Relaxed point defects in Ag2Ga2Se3S (C2)

Each is one defect in a periodic cell, named by the atoms that it adds and removes. Nearby atoms may have rearranged, and its site needn't be the most stable one. Unless it was free, the lattice is the bulk crystal's, which may come from another functional.

Pd in place of one Ga atom (Ag12Ga11PdS6Se18, atomic moments summing to 2.4 μB), loosely relaxed in r2SCAN:
48
Lattice="-3.3693 9.0196 -5.1574 3.3693 9.0196 5.1574 5.5534 0 -10.3665" pbc="T T T"
Se 3.299 7.431 -11.776
Se 3.353 13.426 -11.733
Ag 1.25 8.997 -11.21
Se 5.509 10.282 -10.367
Ag 3.702 5.993 -9.567
Ag 3.68 12.056 -9.481
Se 1.677 10.41 -8.943
Pd 5.981 2.874 -8.41
Ga 6.036 8.947 -8.427
Ga 6.038 14.988 -8.432
S 4.055 1.685 -7.754
S 4.182 7.729 -7.77
S 4.175 13.794 -7.755
Ga 2.245 2.902 -7.114
Ga 2.324 8.938 -7.136
Ga 2.293 14.96 -7.106
Se 0.551 7.401 -6.56
Se 6.68 10.41 -6.615
Se 0.54 13.393 -6.552
Ag 4.699 5.948 -6.04
Ag -1.451 9.01 -6.038
Ag 4.681 12.023 -6.028
Se 2.793 4.268 -5.185
Se 2.822 10.284 -5.185
Se 2.769 16.322 -5.169
Ag 0.926 5.943 -4.307
Ag 7.007 8.986 -4.333
Ag 0.966 11.95 -4.274
Se 5.017 7.376 -3.783
Se -1.049 10.377 -3.798
Se 5.042 13.43 -3.77
Ga 3.262 2.927 -3.229
Ga 3.26 8.935 -3.228
Ga 3.272 14.972 -3.227
S 1.378 1.76 -2.596
S 1.408 7.728 -2.594
S 1.39 13.8 -2.607
Ga -0.498 2.975 -1.969
Ga -0.448 8.946 -1.977
Ga -0.482 14.988 -1.931
Se 3.822 10.405 -1.399
Ag 1.853 5.944 -0.888
Ag 1.769 11.992 -0.912
Se -0.003 4.307 -0.041
Se 0.007 16.359 0
Ag 4.249 8.992 0.856
Se 2.22 13.421 1.346
Se 2.239 7.394 1.375

Pd in place of one Ga atom (Ag12Ga11PdS6Se18, charge +2, atomic moments summing to 2.4 μB), loosely relaxed in r2SCAN:
48
Lattice="-3.3693 9.0196 -5.1574 3.3693 9.0196 5.1574 5.5534 0 -10.3665" pbc="T T T"
Se 3.302 7.42 -11.77
Se 3.299 13.435 -11.748
Ag 1.262 8.978 -11.141
Se 5.532 10.301 -10.363
Ag 3.737 5.989 -9.574
Ag 3.726 12.07 -9.522
Se 1.704 10.424 -8.928
Pd 6.003 2.88 -8.437
Ga 6.019 8.942 -8.401
Ga 6.046 14.963 -8.433
S 4.175 13.767 -7.754
S 4.155 1.669 -7.703
S 4.174 7.705 -7.748
Ga 2.297 2.916 -7.105
Ga 2.299 8.916 -7.133
Ga 2.303 14.958 -7.1
Se 6.657 10.422 -6.584
Se 0.528 7.385 -6.54
Se 0.512 13.416 -6.547
Ag 4.673 5.966 -5.97
Ag -1.474 8.983 -6.017
Ag 4.642 12.016 -6.005
Se 2.8 4.271 -5.163
Se 2.794 10.281 -5.179
Se 2.778 16.305 -5.15
Ag 0.929 5.943 -4.3
Ag 7.08 9.031 -4.302
Ag 0.938 11.94 -4.318
Se 5.085 7.417 -3.771
Se -1.072 10.367 -3.804
Se 5.086 13.426 -3.78
Ga 3.265 2.909 -3.211
Ga 3.29 8.948 -3.218
Ga 3.275 14.95 -3.212
S 1.383 1.729 -2.583
S 1.421 7.744 -2.613
S 1.375 13.758 -2.614
Ga -0.492 2.95 -1.984
Ga -0.44 8.936 -1.952
Ga -0.485 14.983 -1.948
Se 3.874 10.414 -1.394
Ag 1.854 5.986 -0.886
Ag 1.815 11.984 -0.906
Se 0.032 4.306 -0.044
Se -0.001 16.336 -0.002
Ag 4.263 8.982 0.842
Se 2.238 13.408 1.343
Se 2.239 7.405 1.371

N in place of one Se atom (Ag12Ga12NS6Se17, charge -1), loosely relaxed in r2SCAN:
48
Lattice="-3.3693 9.0196 -5.1574 3.3693 9.0196 5.1574 5.5534 0 -10.3665" pbc="T T T"
Ga 2.966 11.697 -13.568
Se 3.366 7.441 -11.794
Se 3.344 13.391 -11.802
Ag 1.275 8.946 -11.237
Ag 3.844 5.937 -9.567
Ag 3.707 12.018 -9.494
Se 1.652 10.425 -8.967
Ga 6.003 8.969 -8.465
Ga 6.031 14.988 -8.405
S 4.234 1.717 -7.802
S 4.141 7.754 -7.79
S 4.151 13.789 -7.763
Ga 2.369 2.908 -7.164
Ga 2.257 8.937 -7.152
Ga 2.256 14.945 -7.113
Se 0.387 7.508 -6.583
Se 6.644 10.405 -6.614
Se 0.485 13.392 -6.52
Ag 4.658 5.936 -6.09
Ag 4.63 12.016 -6.003
Ag -1.443 9.445 -5.542
Se 2.755 4.257 -5.174
Se 2.712 10.321 -5.207
Se 2.756 16.303 -5.182
Ag 0.875 6.029 -4.379
Ag 7.075 8.926 -4.35
Ag 0.453 11.559 -4.376
Se 4.983 7.384 -3.794
Se 5.073 13.477 -3.764
N -1.246 10.415 -3.487
Ga 3.204 8.955 -3.262
Ga 3.235 2.921 -3.206
Ga 3.217 14.957 -3.21
S 1.276 7.871 -2.651
S 1.341 13.705 -2.734
S 1.398 1.665 -2.548
Ga -0.635 9.208 -2.187
Ga -0.441 14.951 -1.962
Ga -0.459 2.909 -1.928
Se 3.891 10.443 -1.468
Ag 1.789 6.053 -0.954
Ag 1.823 12.05 -0.905
Se -0.026 10.313 -0.05
Se 0.1 16.319 -0.022
Se 0.128 4.146 0.054
Ag 4.241 9.022 0.782
Se 2.224 7.41 1.38
Se 2.25 13.407 1.415

N in place of one Se atom (Ag12Ga12NS6Se17, charge +1), loosely relaxed in r2SCAN:
48
Lattice="-3.3693 9.0196 -5.1574 3.3693 9.0196 5.1574 5.5534 0 -10.3665" pbc="T T T"
Se 3.289 7.41 -11.701
Ag 1.297 9.054 -11.185
N 5.537 3.973 -10.363
Se 5.541 10.347 -10.363
Se 5.532 16.263 -10.366
Ag 4.105 5.601 -9.828
Ag 3.648 12.077 -9.661
Se 1.802 4.481 -8.979
Se 1.647 10.476 -8.92
Ga 5.966 3.046 -8.753
Ga 6.006 8.977 -8.405
Ga 5.994 14.95 -8.366
S 4.145 7.684 -7.897
S 4.206 1.759 -7.838
S 4.087 13.733 -7.767
Ga 2.336 2.936 -7.177
Ga 2.326 8.924 -7.173
Ga 2.227 14.974 -7.112
Se 6.608 4.412 -6.798
Se 0.524 7.408 -6.565
Se 6.634 10.426 -6.554
Ag 4.605 5.99 -6.064
Ag -1.511 8.957 -5.984
Ag 4.598 11.995 -5.968
Se 2.759 4.271 -5.181
Se 2.765 10.252 -5.177
Se 2.766 16.344 -5.182
Ag 7.04 8.953 -4.357
Ag 0.939 12.007 -4.409
Ag 0.912 5.994 -4.287
Se 4.996 7.411 -3.788
Se -1.099 10.438 -3.803
Se -1.089 4.409 -3.56
Ga 3.181 2.939 -3.183
Ga 3.194 8.927 -3.178
Ga 3.292 14.977 -3.247
S 1.436 13.734 -2.592
S 1.322 1.753 -2.519
S 1.372 7.689 -2.461
Ga -0.491 8.98 -1.954
Ga -0.474 14.95 -2
Ga -0.438 3.042 -1.61
Se 3.71 4.488 -1.381
Se 3.879 10.468 -1.426
Ag 1.886 12.078 -0.707
Ag 1.395 5.61 -0.524
Ag 4.237 9.041 0.838
Se 2.231 7.412 1.339

N in place of one Se atom (Ag12Ga12NS6Se17, atomic moments summing to 0.8 μB), relaxed in r2SCAN:
48
Lattice="-3.3693 9.0196 -5.1574 3.3693 9.0196 5.1574 5.5534 0 -10.3665" pbc="T T T"
Se 3.275 13.421 -11.962
Se 3.314 7.399 -11.712
Ag 1.305 9.046 -11.236
Ag 4.168 5.64 -9.777
Ag 3.64 12.067 -9.638
Se 1.83 4.483 -8.983
Se 1.641 10.45 -8.931
Ga 5.983 3.04 -8.752
Ga 6.042 8.987 -8.413
Ga 6.005 14.955 -8.382
S 4.17 7.708 -7.907
S 4.213 1.785 -7.845
S 4.09 13.755 -7.785
Ga 2.345 2.939 -7.176
Ga 2.341 8.927 -7.169
Ga 2.23 14.975 -7.112
Se 0.562 7.396 -6.575
Se 6.662 10.426 -6.553
Ag 4.635 5.995 -6.099
Ag -1.481 8.961 -6.039
Ag 4.616 12.021 -5.996
Se 2.776 4.274 -5.186
Se 2.775 10.256 -5.185
Se 2.776 16.34 -5.186
Ag 0.935 12.022 -4.375
Ag 0.917 5.994 -4.272
Ag 7.033 8.962 -4.331
Se 4.99 7.397 -3.797
Se -1.11 10.425 -3.818
Ga 3.321 14.974 -3.259
Ga 3.207 2.941 -3.195
Ga 3.211 8.927 -3.201
S 1.46 13.755 -2.586
S 1.339 1.784 -2.526
S 1.382 7.707 -2.463
Ga -0.491 8.986 -1.958
Ga -0.455 14.954 -1.989
Ga -0.431 3.04 -1.619
Se 3.721 4.483 -1.388
Se 3.911 10.449 -1.438
Ag 1.911 12.067 -0.734
Ag 1.381 5.642 -0.598
N 0 3.968 -0.002
Se -0.002 10.345 -0.003
Se -0.002 16.275 -0.002
Ag 4.247 9.045 0.866
Se 2.237 7.399 1.342
Se 2.276 13.423 1.592

Co in place of one Ga atom (Ag12CoGa11S6Se18, atomic moments summing to 3.5 μB), relaxed in r2SCAN:
48
Lattice="-3.3693 9.0196 -5.1574 3.3693 9.0196 5.1574 5.5534 0 -10.3665" pbc="T T T"
Se 3.302 7.401 -11.764
Se 3.314 13.394 -11.837
Ag 1.266 9.004 -11.247
Se 5.527 10.294 -10.368
Se 5.547 16.319 -10.366
Ag 3.676 12.056 -9.554
Ag 3.767 5.957 -9.545
Se 1.668 10.407 -8.959
Co 6.007 2.902 -8.411
Ga 6.026 8.946 -8.418
Ga 6.026 14.961 -8.424
S 4.188 1.8 -7.76
S 4.173 7.735 -7.764
S 4.156 13.766 -7.772
Ga 2.294 2.927 -7.128
Ga 2.305 8.938 -7.142
Ga 2.291 14.961 -7.122
Se 0.531 7.403 -6.565
Se 6.668 10.402 -6.592
Se 0.511 13.418 -6.572
Ag 4.678 5.939 -6.027
Ag -1.483 9.006 -5.993
Ag 4.651 12.007 -6.024
Se 2.775 4.276 -5.172
Se 2.775 10.291 -5.187
Se 2.784 16.314 -5.18
Ag 0.904 5.965 -4.288
Ag 7.073 9.042 -4.28
Ag 0.889 11.958 -4.3
Se 5.053 7.405 -3.794
Se 5.058 13.436 -3.785
Se -1.161 10.428 -3.736
Ga 3.259 2.92 -3.228
Ga 3.267 8.939 -3.244
Ga 3.265 14.964 -3.231
S 1.386 1.74 -2.586
S 1.397 7.76 -2.591
S 1.385 13.777 -2.608
Ga -0.48 8.953 -1.969
Ga -0.493 14.967 -1.95
Ga -0.49 2.943 -1.947
Se 3.886 10.406 -1.425
Ag 1.805 5.961 -0.871
Ag 1.839 11.979 -0.902
Se 0.031 4.207 0.027
Ag 4.272 8.991 0.843
Se 2.243 7.409 1.377
Se 2.231 13.404 1.378

Co in place of one Ga atom (Ag12CoGa11S6Se18, charge +2, atomic moments summing to 1.9 μB), loosely relaxed in r2SCAN:
48
Lattice="-3.3693 9.0196 -5.1574 3.3693 9.0196 5.1574 5.5534 0 -10.3665" pbc="T T T"
Se 3.264 7.414 -11.758
Se 3.288 13.359 -11.843
Ag 1.213 9.017 -11.246
Se 5.557 10.308 -10.354
Se 5.547 16.292 -10.374
Ag 3.776 5.972 -9.567
Ag 3.688 12.037 -9.559
Se 1.668 10.401 -8.97
Co 6.02 2.903 -8.42
Ga 6.026 8.957 -8.384
Ga 6.024 14.945 -8.416
S 4.243 1.807 -7.773
S 4.182 7.716 -7.751
S 4.129 13.747 -7.797
Ga 2.307 2.953 -7.152
Ga 2.294 8.915 -7.148
Ga 2.262 14.956 -7.142
Se 0.504 7.396 -6.566
Se 0.461 13.431 -6.575
Se 6.658 10.413 -6.543
Ag 4.676 5.925 -6.008
Ag 4.62 12.015 -6.035
Ag -1.501 9.012 -5.944
Se 2.779 4.275 -5.18
Se 2.76 10.3 -5.204
Se 2.768 16.296 -5.192
Ag 0.914 5.968 -4.311
Ag 7.118 9.018 -4.251
Ag 0.907 11.96 -4.344
Se 5.065 7.427 -3.809
Se 5.083 13.446 -3.82
Se -1.154 10.453 -3.723
Ga 3.262 8.953 -3.254
Ga 3.246 2.907 -3.229
Ga 3.263 14.951 -3.238
S 1.379 1.714 -2.567
S 1.38 7.768 -2.614
S 1.388 13.734 -2.607
Ga -0.484 14.95 -1.979
Ga -0.487 2.928 -1.923
Ga -0.49 8.95 -1.932
Se 3.912 10.415 -1.435
Ag 1.789 6.007 -0.869
Ag 1.887 12 -0.861
Se 0.061 4.225 0.066
Ag 4.28 9.007 0.817
Se 2.255 7.424 1.376
Se 2.256 13.408 1.406

Co in place of one Ga atom (Ag12CoGa11S6Se18, charge +4, atomic moments summing to 1.9 μB), relaxed in r2SCAN:
48
Lattice="-3.3693 9.0196 -5.1574 3.3693 9.0196 5.1574 5.5534 0 -10.3665" pbc="T T T"
Se 3.286 13.375 -11.837
Se 3.258 7.445 -11.731
Ag 1.202 9.039 -11.255
Se 5.557 10.295 -10.329
Ag 3.817 5.974 -9.61
Ag 3.696 12.064 -9.571
Se 1.683 10.416 -8.996
Co 6.015 2.881 -8.387
Ga 6.037 8.923 -8.363
Ga 6.063 14.944 -8.398
S 4.205 1.796 -7.782
S 4.172 7.687 -7.765
S 4.156 13.746 -7.796
Ga 2.258 2.951 -7.162
Ga 2.288 8.916 -7.179
Ga 2.262 14.939 -7.154
Se 0.489 7.398 -6.565
Se 0.441 13.427 -6.59
Se 6.624 10.43 -6.544
Ag 4.681 5.942 -6.001
Ag 4.555 12.023 -6.016
Ag -1.497 9.026 -5.907
Se 2.782 4.266 -5.196
Se 2.739 10.289 -5.213
Se 2.755 16.315 -5.208
Ag 0.978 5.993 -4.351
Ag 0.908 11.986 -4.376
Ag 7.117 9.042 -4.287
Se 5.083 7.431 -3.83
Se 5.102 13.461 -3.834
Se -1.143 10.468 -3.723
Ga 3.25 8.935 -3.26
Ga 3.267 14.953 -3.254
Ga 3.231 2.889 -3.233
S 1.372 1.67 -2.563
S 1.376 7.736 -2.591
S 1.401 13.716 -2.606
Ga -0.476 2.909 -1.909
Ga -0.468 8.959 -1.927
Ga -0.45 14.936 -1.947
Se 3.847 10.427 -1.439
Ag 1.781 5.994 -0.823
Ag 1.841 12.025 -0.803
Se 0.014 16.307 0.014
Se 0.07 4.206 0.08
Ag 4.271 9.012 0.769
Se 2.277 7.394 1.391
Se 2.315 13.419 1.42

Co in place of one Ga atom (Ag12CoGa11S6Se18, charge -2, atomic moments summing to 1.9 μB), loosely relaxed in r2SCAN:
48
Lattice="-3.3693 9.0196 -5.1574 3.3693 9.0196 5.1574 5.5534 0 -10.3665" pbc="T T T"
Se 3.309 7.41 -11.759
Se 3.353 13.405 -11.663
Ag 1.235 9.02 -11.35
Se 5.536 10.258 -10.375
Se 5.556 16.369 -10.359
Ag 3.733 5.918 -9.551
Ag 3.696 11.985 -9.443
Se 1.648 10.381 -8.968
Co 6.042 3.08 -8.366
Ga 6.042 8.929 -8.424
Ga 6.034 15.002 -8.432
S 4.244 1.847 -7.805
S 4.155 7.729 -7.789
S 4.182 13.796 -7.741
Ga 2.355 2.864 -7.145
Ga 2.302 8.934 -7.138
Ga 2.295 14.958 -7.112
Se 0.523 7.4 -6.567
Se 6.716 10.373 -6.604
Se 0.551 13.387 -6.555
Ag 4.714 5.954 -6.069
Ag 4.706 11.975 -6.064
Ag -1.448 9.056 -5.983
Se 2.771 4.279 -5.188
Se 2.792 10.293 -5.19
Se 2.792 16.325 -5.18
Ag 0.897 5.955 -4.285
Ag 7.042 9.026 -4.205
Ag 0.833 11.898 -4.242
Se 5.018 7.379 -3.789
Se 5.022 13.406 -3.771
Se -1.247 10.442 -3.743
Ga 3.262 2.934 -3.243
Ga 3.265 8.941 -3.233
Ga 3.263 14.955 -3.235
S 1.382 1.76 -2.62
S 1.404 7.757 -2.593
S 1.377 13.798 -2.629
Ga -0.492 3 -1.96
Ga -0.498 8.987 -2.045
Ga -0.513 14.942 -1.877
Se 3.88 10.402 -1.413
Ag 1.801 5.925 -0.919
Ag 1.812 11.973 -0.945
Se 0.023 4.237 -0.017
Ag 4.247 8.961 0.867
Se 2.19 13.415 1.316
Se 2.239 7.356 1.398

Co in place of one Ga atom (Ag12CoGa11S6Se18, charge -1, atomic moments summing to 2.7 μB), loosely relaxed in r2SCAN:
48
Lattice="-3.3693 9.0196 -5.1574 3.3693 9.0196 5.1574 5.5534 0 -10.3665" pbc="T T T"
Se 3.308 7.405 -11.762
Se 3.313 13.405 -11.8
Ag 1.258 9.001 -11.251
Se 5.521 10.278 -10.371
Se 5.552 16.327 -10.365
Ag 3.756 5.95 -9.547
Ag 3.673 12.054 -9.542
Se 1.667 10.41 -8.95
Co 6.003 2.91 -8.414
Ga 6.037 8.947 -8.426
Ga 6.031 14.978 -8.423
S 4.165 1.776 -7.76
S 4.173 7.741 -7.777
S 4.168 13.775 -7.763
Ga 2.306 2.903 -7.131
Ga 2.315 8.944 -7.141
Ga 2.294 14.957 -7.121
Se 0.539 7.407 -6.574
Se 6.682 10.4 -6.605
Se 0.533 13.409 -6.562
Ag 4.689 5.949 -6.044
Ag -1.465 9.018 -5.993
Ag 4.672 12.007 -6.024
Se 2.771 4.274 -5.177
Se 2.789 10.289 -5.185
Se 2.784 16.309 -5.179
Ag 0.903 5.966 -4.303
Ag 7.054 9.018 -4.283
Ag 0.881 11.946 -4.279
Se 5.029 7.392 -3.789
Se -1.151 10.402 -3.751
Se 5.042 13.432 -3.771
Ga 3.259 2.931 -3.229
Ga 3.262 8.939 -3.235
Ga 3.261 14.959 -3.228
S 1.385 1.749 -2.601
S 1.403 7.749 -2.59
S 1.382 13.79 -2.607
Ga -0.478 8.958 -1.998
Ga -0.481 2.968 -1.938
Ga -0.514 14.954 -1.924
Se 3.866 10.413 -1.42
Ag 1.817 5.957 -0.872
Ag 1.808 11.986 -0.902
Se 0.034 4.238 0
Ag 4.271 8.99 0.84
Se 2.252 7.404 1.391
Se 2.223 13.41 1.37

Co in place of one Ga atom (Ag12CoGa11S6Se18, charge +1, atomic moments summing to 2.7 μB), loosely relaxed in r2SCAN:
48
Lattice="-3.3693 9.0196 -5.1574 3.3693 9.0196 5.1574 5.5534 0 -10.3665" pbc="T T T"
Se 3.294 7.405 -11.768
Se 3.291 13.392 -11.847
Ag 1.26 9.003 -11.237
Se 5.544 10.309 -10.362
Se 5.544 16.31 -10.373
Ag 3.763 5.964 -9.56
Ag 3.691 12.054 -9.572
Se 1.674 10.411 -8.96
Co 6.015 2.906 -8.419
Ga 6.021 8.949 -8.406
Ga 6.019 14.952 -8.427
S 4.226 1.791 -7.77
S 4.175 7.719 -7.756
S 4.144 13.757 -7.776
Ga 2.315 2.941 -7.147
Ga 2.297 8.93 -7.144
Ga 2.284 14.965 -7.125
Se 0.517 7.403 -6.557
Se 6.659 10.405 -6.574
Se 0.48 13.435 -6.571
Ag 4.663 5.931 -6.003
Ag -1.488 9.006 -5.965
Ag 4.64 12.004 -6.026
Se 2.778 4.269 -5.172
Se 2.762 10.297 -5.193
Se 2.78 16.312 -5.18
Ag 0.913 5.965 -4.298
Ag 7.088 9.029 -4.271
Ag 0.893 11.953 -4.327
Se 5.059 7.418 -3.799
Se 5.067 13.446 -3.799
Se -1.159 10.441 -3.728
Ga 3.254 2.909 -3.218
Ga 3.272 8.955 -3.245
Ga 3.254 14.963 -3.227
S 1.38 1.726 -2.573
S 1.399 7.765 -2.599
S 1.379 13.753 -2.611
Ga -0.497 2.937 -1.952
Ga -0.494 14.964 -1.962
Ga -0.478 8.955 -1.947
Se 3.915 10.411 -1.426
Ag 1.781 5.97 -0.864
Ag 1.872 11.977 -0.895
Se 0.031 4.207 0.038
Ag 4.279 8.992 0.836
Se 2.246 7.417 1.372
Se 2.241 13.409 1.38

Co in place of one Ga atom (Ag12CoGa11S6Se18, charge +3, atomic moments summing to 4.3 μB), loosely relaxed in r2SCAN:
48
Lattice="-3.3693 9.0196 -5.1574 3.3693 9.0196 5.1574 5.5534 0 -10.3665" pbc="T T T"
Se 3.28 13.403 -11.837
Se 3.27 7.388 -11.745
Ag 1.22 8.965 -11.252
Se 5.545 10.307 -10.36
Se 5.554 16.329 -10.356
Ag 3.696 12.042 -9.574
Ag 3.817 5.953 -9.533
Se 1.676 10.407 -8.998
Co 6.013 2.922 -8.408
Ga 6.025 8.944 -8.396
Ga 6.022 14.943 -8.429
S 4.248 1.781 -7.756
S 4.175 7.72 -7.753
S 4.142 13.743 -7.788
Ga 2.296 2.923 -7.151
Ga 2.294 8.939 -7.162
Ga 2.272 14.954 -7.142
Se 0.512 7.411 -6.555
Se 6.636 10.417 -6.563
Se 0.473 13.431 -6.567
Ag 4.652 5.945 -6.005
Ag -1.484 9.018 -5.955
Ag 4.594 12.005 -6.028
Se 2.773 4.268 -5.191
Se 2.743 10.306 -5.199
Se 2.771 16.299 -5.179
Ag 0.944 5.985 -4.323
Ag 7.088 9.052 -4.278
Ag 0.888 11.959 -4.325
Se 5.069 7.432 -3.814
Se 5.095 13.435 -3.816
Se -1.171 10.45 -3.724
Ga 3.26 8.951 -3.256
Ga 3.259 2.918 -3.227
Ga 3.278 14.941 -3.22
S 1.391 1.707 -2.576
S 1.384 7.751 -2.598
S 1.384 13.743 -2.607
Ga -0.492 2.919 -1.951
Ga -0.495 8.942 -1.944
Ga -0.477 14.97 -1.942
Se 3.877 10.414 -1.426
Ag 1.85 12.007 -0.862
Ag 1.79 5.994 -0.848
Se 0.062 4.209 0.039
Ag 4.295 9 0.809
Se 2.27 7.418 1.379
Se 2.278 13.417 1.39

Ni in place of one Ga atom (Ag12Ga11NiS6Se18, charge -1, atomic moments summing to 1.8 μB), loosely relaxed in r2SCAN:
48
Lattice="-3.3693 9.0196 -5.1574 3.3693 9.0196 5.1574 5.5534 0 -10.3665" pbc="T T T"
Se 3.305 13.342 -11.881
Se 3.315 7.377 -11.769
Ag 1.255 8.935 -11.156
Se 5.505 10.285 -10.364
Se 5.521 16.305 -10.388
Ag 3.663 12.096 -9.575
Ag 3.76 5.948 -9.518
Se 1.688 10.422 -8.931
Ni 5.861 2.925 -8.512
Ga 6.039 8.953 -8.426
Ga 6.03 14.969 -8.443
S 4.182 7.744 -7.752
S 4.172 13.767 -7.766
S 4.19 1.719 -7.659
Ga 2.327 2.88 -7.097
Ga 2.321 8.948 -7.125
Ga 2.304 14.954 -7.124
Se 0.528 7.422 -6.564
Se 6.71 10.408 -6.606
Se 0.543 13.408 -6.554
Ag 4.741 5.921 -6.049
Ag 4.709 12.015 -6.019
Ag -1.487 9.03 -5.947
Se 2.786 4.281 -5.164
Se 2.804 10.31 -5.183
Se 2.763 16.278 -5.154
Ag 0.899 5.958 -4.298
Ag 7.075 9.047 -4.262
Ag 0.873 11.92 -4.262
Se 5.041 7.399 -3.79
Se -1.217 10.463 -3.727
Se 5.063 13.415 -3.743
Ga 3.269 2.932 -3.22
Ga 3.269 8.95 -3.242
Ga 3.269 14.94 -3.203
S 1.398 1.751 -2.59
S 1.372 7.803 -2.637
S 1.383 13.778 -2.603
Ga -0.464 2.989 -1.953
Ga -0.524 8.987 -2
Ga -0.54 14.928 -1.959
Se 3.871 10.401 -1.409
Ag 1.858 6.01 -0.973
Ag 1.798 11.957 -0.926
Se 0.088 4.309 -0.055
Ag 4.266 8.993 0.861
Se 2.219 13.401 1.343
Se 2.241 7.404 1.369

Ni in place of one Ga atom (Ag12Ga11NiS6Se18, charge +1, atomic moments summing to 1.7 μB), relaxed in r2SCAN:
48
Lattice="-3.3693 9.0196 -5.1574 3.3693 9.0196 5.1574 5.5534 0 -10.3665" pbc="T T T"
Se 3.29 13.361 -11.85
Se 3.287 7.432 -11.781
Ag 1.254 9.029 -11.233
Se 5.535 16.301 -10.382
Se 5.588 4.216 -10.303
Se 5.546 10.306 -10.349
Ag 3.759 5.988 -9.596
Ag 3.684 12.057 -9.558
Se 1.679 10.415 -8.948
Ni 6.007 2.898 -8.419
Ga 6.032 8.946 -8.403
Ga 6.02 14.959 -8.427
S 4.219 1.776 -7.795
S 4.182 7.707 -7.758
S 4.143 13.763 -7.774
Ga 2.325 2.935 -7.166
Ga 2.307 8.926 -7.141
Ga 2.279 14.966 -7.116
Se 0.515 7.411 -6.551
Se 6.666 10.395 -6.57
Se 0.47 13.436 -6.562
Ag 4.687 5.915 -6.009
Ag 4.666 12.016 -6.022
Ag -1.491 9.01 -5.941
Se 2.789 4.258 -5.18
Se 2.783 10.298 -5.195
Se 2.782 16.321 -5.178
Ag 0.933 5.954 -4.308
Ag 7.062 8.987 -4.264
Ag 0.911 11.942 -4.343
Se 5.036 7.403 -3.796
Se 5.071 13.463 -3.797
Se -1.153 10.463 -3.743
Ga 3.247 2.907 -3.213
Ga 3.266 8.961 -3.238
Ga 3.256 14.969 -3.224
S 1.373 1.722 -2.572
S 1.387 7.77 -2.606
S 1.385 13.75 -2.614
Ga -0.475 8.984 -1.953
Ga -0.499 14.944 -1.97
Ga -0.496 2.937 -1.929
Se 3.912 10.421 -1.427
Ag 1.758 5.966 -0.882
Ag 1.859 11.985 -0.88
Ag 4.267 8.99 0.832
Se 2.245 7.404 1.367
Se 2.249 13.414 1.399

Ni in place of one Ga atom (Ag12Ga11NiS6Se18, charge +3, atomic moments summing to 1.7 μB), loosely relaxed in r2SCAN:
48
Lattice="-3.3693 9.0196 -5.1574 3.3693 9.0196 5.1574 5.5534 0 -10.3665" pbc="T T T"
Se 3.267 7.44 -11.757
Se 3.275 13.339 -11.849
Ag 1.214 9.045 -11.231
Se 5.561 10.317 -10.342
Ag 3.78 5.974 -9.591
Ag 3.695 12.051 -9.562
Se 1.679 10.41 -8.962
Ni 6.013 2.885 -8.417
Ga 6.016 8.942 -8.379
Ga 6.037 14.953 -8.41
S 4.238 1.789 -7.781
S 4.172 7.692 -7.754
S 4.139 13.747 -7.796
Ga 2.306 2.946 -7.164
Ga 2.288 8.903 -7.152
Ga 2.27 14.96 -7.133
Se 0.484 7.405 -6.551
Se 0.457 13.434 -6.573
Se 6.633 10.415 -6.542
Ag 4.686 5.916 -6.006
Ag 4.595 12.017 -6.027
Ag -1.516 9.033 -5.926
Se 2.783 4.272 -5.19
Se 2.765 10.281 -5.198
Se 2.769 16.317 -5.19
Ag 0.925 11.967 -4.372
Ag 0.938 5.969 -4.325
Ag 7.13 9.013 -4.262
Se 5.085 7.421 -3.808
Se 5.087 13.454 -3.83
Se -1.135 10.48 -3.742
Ga 3.237 2.902 -3.23
Ga 3.27 8.935 -3.24
Ga 3.268 14.969 -3.237
S 1.364 1.709 -2.573
S 1.377 7.759 -2.609
S 1.403 13.722 -2.615
Ga -0.479 14.924 -1.979
Ga -0.497 2.933 -1.916
Ga -0.478 8.978 -1.938
Se 3.9 10.42 -1.434
Ag 1.781 5.996 -0.86
Ag 1.876 12.007 -0.846
Se -0.009 16.292 -0.013
Se 0.066 4.217 0.083
Ag 4.256 9.004 0.806
Se 2.251 7.407 1.376
Se 2.266 13.416 1.408

Ni in place of one Ga atom (Ag12Ga11NiS6Se18, charge -3), relaxed in r2SCAN:
48
Lattice="-3.3693 9.0196 -5.1574 3.3693 9.0196 5.1574 5.5534 0 -10.3665" pbc="T T T"
Se 3.264 13.344 -11.857
Se 3.277 7.424 -11.758
Ag 1.19 9.019 -11.229
Se 5.495 10.211 -10.385
Se 5.605 4.161 -10.236
Ag 3.79 5.931 -9.595
Ag 3.71 12.075 -9.608
Se 1.703 10.423 -8.936
Ni 5.942 2.873 -8.353
Ga 6.049 8.932 -8.423
Ga 6.031 14.998 -8.414
S 4.212 1.753 -7.773
S 4.17 7.714 -7.783
S 4.179 13.762 -7.765
Ga 2.352 2.795 -7.112
Ga 2.334 8.934 -7.134
Ga 2.304 14.932 -7.105
Se 0.531 7.415 -6.578
Se 6.707 10.408 -6.624
Se 0.535 13.397 -6.541
Ag 4.773 5.977 -6.034
Ag 4.714 12.023 -6.003
Ag -1.4 9.092 -5.879
Se 2.813 4.252 -5.177
Se 2.845 10.261 -5.174
Se 2.778 16.278 -5.151
Ag 0.936 5.936 -4.345
Ag 7.077 9.022 -4.299
Ag 0.908 11.904 -4.267
Se 5.036 7.386 -3.755
Se -1.189 10.504 -3.7
Se 5.071 13.412 -3.726
Ga 3.268 2.925 -3.219
Ga 3.25 8.91 -3.194
Ga 3.265 14.91 -3.207
S 1.406 1.736 -2.589
S 1.426 7.674 -2.576
S 1.373 13.784 -2.598
Ga -0.48 8.943 -2.093
Ga -0.431 3.028 -1.882
Ga -0.571 14.912 -1.863
Se 3.779 10.423 -1.391
Ag 1.73 5.898 -0.806
Ag 1.707 12.005 -0.843
Se 0.033 16.355 0.016
Ag 4.278 9.002 0.827
Se 2.277 7.395 1.417
Se 2.225 13.43 1.373
